Cubic V7Cu from first principles

V7Cu was modelled from V7Rh (Im-3m; itself a constructed crystal) by replacing Rh by Cu.

Method
We optimised the atoms and lattice with plane-wave r2SCAN in our DFT code, keeping the symmetry. For comparison we relaxed it with PBEsol (our DFT code).

Computing times, on virtual CPUs of a shared AMD EPYC server
Method | k-points | One run
r2SCAN (our DFT code) | 9×9×9 | 26 s on 1 CPU
PBEsol (our DFT code) | 9×9×9 | 16 s on 1 CPU
r2SCAN+SOC (our DFT code) | 9×9×9 | 75 s on 1 CPU
r2SCAN-L (VASP) | 9×9×9 | not given
HSE06 (our DFT code) | 7×7×7 | 27 s on 6 CPUs
PBEsol+DMFT (w2dynamics) | 14×14×14 | not given
One run is the wall time to compute the 8-atom cell from scratch, at fixed geometry with those k-points, plus any analysis of its bands, orbitals and charges, which differs between methods. DMFT's k-points and times are for primitive cells, which can have fewer atoms, and one run covers its bands and all the iterations of its loop.

The resistivity is only the part that phonons cause in a perfect, ordered crystal, by the Boltzmann equation with harmonic phonons and no thermal expansion. In tests, half of 74 compounds measured 1.1 to 2 times r2SCAN's value, or 1.2 to 2.1 times PBEsol's, in part from their defects. A quarter measured more, carbides often several times as much, and a few about a third less than was computed. With a mean free path under about 3 nm a real metal's resistivity begins to saturate. That is left out, and may be why PBEsol puts titanium's and vanadium's about 25% high. Vanadium's is 60% high in r2SCAN, which makes its coupling too strong.

Structure
The crystal is cubic (Im-3m). Its primitive cell in fractional coordinates:
a, b, c = 5.128, 5.128, 5.128 Å; α, β, γ = 109.47°, 109.47°, 109.47°
V 0 0.5 0.5
V 0.5 0 0.5
V 0.5 0.5 0
V 0.5 0.5 0.5
V 0.5 0 0
V 0 0 0.5
V 0 0.5 0
Cu 0 0 0

Stability
At 0 K, r2SCAN finds no imaginary vibration in a supercell of 64 atoms. In r2SCAN it is unstable against its elements.

Properties
Method | Formation energy (eV/atom) | Volume per atom (Å³) | Resistivity from phonons at 300 K (mean over directions), in μΩ cm | Bulk modulus (GPa)
r2SCAN | 0.051 | 12.97 | 56.4 | n/a
PBEsol | 0.045 | 12.69 | 35.5 | 196

It has no band gap in r2SCAN, and the states at the Fermi level are mainly V d. It has none in HSE06 either. Dynamical mean-field theory (PBEsol+DMFT in w2dynamics; U = 9.4 eV and J = 0.98 eV on Cu d; U = 4.9 eV and J = 0.64 eV on V d) describes the paramagnet at 600 K. Such results depend on U and J. The paramagnet is a Fermi liquid. It has a mass enhancement of 1.4 and no large unscreened d moment.